Relaxed structures: Cmcm TiSi2(010) on Pnma Cd2GeAs4(101)

8 cells of TiSi2(010) on 1 of Cd2GeAs4(101), with [001] along [010]; the film is strained by +4.1% and +3.9% in the plane and −1.8% along its normal. The learned potential PET-MAD placed the film on the substrate, for up to three pairs of terminations. DFT then relaxed up to 6 Å on each side of the interface, with the rest of the substrate held and the rest of the film rigid, and the same atoms of each slab alone.

The strained slab of Cmcm TiSi2(010) alone (64 Si and 32 Ti atoms), relaxed in r2SCAN+rVV10:
96
Lattice="7.4164 0 0 0 14.6401 0 0 0 24" pbc="T T F"
Si 0.258 0.972 6.447
Si 3.966 1.013 6.443
Si 0.257 4.656 6.438
Si 0.258 8.319 6.443
Si 3.965 8.305 6.446
Si 3.966 11.961 6.438
Si 2.123 2.823 6.486
Si 5.808 2.823 6.486
Si 3.966 4.65 6.452
Si 2.113 6.483 6.486
Si 5.817 6.483 6.486
Si 2.113 10.142 6.486
Si 5.818 10.142 6.486
Si 0.257 11.982 6.452
Si 2.096 13.802 6.486
Si 5.835 13.802 6.487
Ti 0.257 2.821 8.498
Ti 3.966 2.823 8.517
Ti 0.257 6.483 8.504
Ti 3.965 6.481 8.511
Ti 0.257 10.143 8.508
Ti 3.966 10.141 8.508
Ti 0.257 13.802 8.521
Ti 3.966 13.803 8.494
Si 2.112 0.992 8.948
Si 5.82 0.992 8.948
Si 2.111 4.652 8.948
Si 5.82 4.652 8.948
Si 2.111 8.312 8.948
Si 5.82 8.312 8.948
Si 2.112 11.972 8.948
Si 5.819 11.972 8.948
Si 0.258 0.995 10.563
Si 3.966 0.989 10.562
Si 0.258 4.652 10.561
Si 3.966 4.653 10.564
Si 0.258 8.311 10.562
Si 3.966 8.313 10.563
Si 0.258 11.971 10.564
Si 3.966 11.973 10.561
Ti 2.112 2.822 11.142
Ti 5.82 2.822 11.142
Ti 2.112 6.482 11.142
Ti 5.82 6.482 11.142
Ti 2.112 10.142 11.142
Ti 5.82 10.142 11.142
Ti 2.112 13.802 11.142
Ti 5.82 13.802 11.142
Si 2.109 0.994 13.122
Si 5.817 0.994 13.122
Si 0.258 2.823 13.097
Si 3.966 2.823 13.097
Si 2.109 4.654 13.122
Si 5.817 4.654 13.122
Si 0.258 6.483 13.097
Si 3.966 6.483 13.097
Si 2.109 8.315 13.122
Si 5.817 8.315 13.122
Si 0.258 10.143 13.097
Si 3.966 10.143 13.097
Si 2.109 11.975 13.122
Si 5.817 11.975 13.122
Si 0.258 13.803 13.097
Si 3.966 13.803 13.097
Ti 0.257 0.989 15.062
Ti 3.965 0.989 15.062
Ti 0.257 4.649 15.062
Ti 3.965 4.649 15.062
Ti 0.257 8.309 15.062
Ti 3.965 8.309 15.062
Ti 0.257 11.969 15.062
Ti 3.965 11.969 15.062
Si 2.114 2.819 15.639
Si 5.822 2.819 15.639
Si 2.114 6.479 15.639
Si 5.822 6.479 15.639
Si 2.114 10.139 15.639
Si 5.822 10.139 15.639
Si 2.114 13.799 15.639
Si 5.822 13.799 15.639
Si 0.261 2.818 17.338
Si 3.97 2.818 17.338
Si 0.261 6.478 17.338
Si 3.97 6.478 17.338
Si 0.261 10.138 17.338
Si 3.97 10.138 17.338
Si 0.261 13.798 17.338
Si 3.97 13.798 17.338
Ti 2.115 0.988 17.485
Ti 5.823 0.988 17.485
Ti 2.115 4.648 17.485
Ti 5.823 4.648 17.485
Ti 2.115 8.308 17.485
Ti 5.823 8.308 17.485
Ti 2.115 11.968 17.485
Ti 5.823 11.968 17.485
